Relaxed crystal structures

SrCaAg (C2/m), relaxed in r2SCAN:
{"group": "C2/m", "cell": {"a": 13.272, "b": 4.386, "c": 8.977, "beta": 125.41}, "sites": [["Sr", "4i", 0.0785, 0, 0.3601], ["Ca", "4i", 0.3207, 0, 0.9178], ["Ag", "4i", 0.375, 0, 0.3251]]}

Sr2CaAg (Pnma), relaxed in r2SCAN:
{"group": "Pnma", "cell": {"a": 8.168, "b": 10.715, "c": 7.356}, "sites": [["Sr", "8d", 0.1783, 0.0658, 0.1682], ["Ca", "4c", 0.0405, 0.25, 0.6543], ["Ag", "4c", 0.3757, 0.25, 0.4689]]}

Sr4Ag3In (Pmm2), relaxed in r2SCAN:
{"group": "Pmm2", "cell": {"a": 4.445, "b": 4.897, "c": 12.04}, "sites": [["Sr", "1a", 0, 0, 0], ["Sr", "1b", 0, 0.5, 0.2896], ["Sr", "1c", 0.5, 0, 0.5036], ["Sr", "1d", 0.5, 0.5, 0.7796], ["Ag", "1a", 0, 0, 0.707], ["Ag", "1b", 0, 0.5, 0.5759], ["Ag", "1c", 0.5, 0, 0.2102], ["In", "1d", 0.5, 0.5, 0.0744]]}

Sr4Ag3Cd (Pmm2), relaxed in r2SCAN:
{"group": "Pmm2", "cell": {"a": 4.508, "b": 4.791, "c": 12.084}, "sites": [["Sr", "1a", 0, 0, 0], ["Sr", "1b", 0, 0.5, 0.2914], ["Sr", "1c", 0.5, 0, 0.506], ["Sr", "1d", 0.5, 0.5, 0.7797], ["Ag", "1a", 0, 0, 0.7106], ["Ag", "1b", 0, 0.5, 0.5764], ["Ag", "1c", 0.5, 0, 0.2145], ["Cd", "1d", 0.5, 0.5, 0.0769]]}

Sr2Ag2Al (Fdd2), relaxed in r2SCAN:
{"group": "Fdd2", "cell": {"a": 10.644, "b": 16.831, "c": 6.129}, "sites": [["Sr", "16b", 0.0837, 0.2013, 0], ["Ag", "16b", 0.0888, 0.1263, 0.4932], ["Al", "8a", 0, 0, 0.2635]]}

Sr2Ag2Al (Immm), relaxed in r2SCAN:
{"group": "Immm", "cell": {"a": 9.808, "b": 6.111, "c": 4.54}, "sites": [["Sr", "4f", 0.1967, 0.5, 0], ["Ag", "4h", 0, 0.2516, 0.5], ["Al", "2a", 0, 0, 0]]}
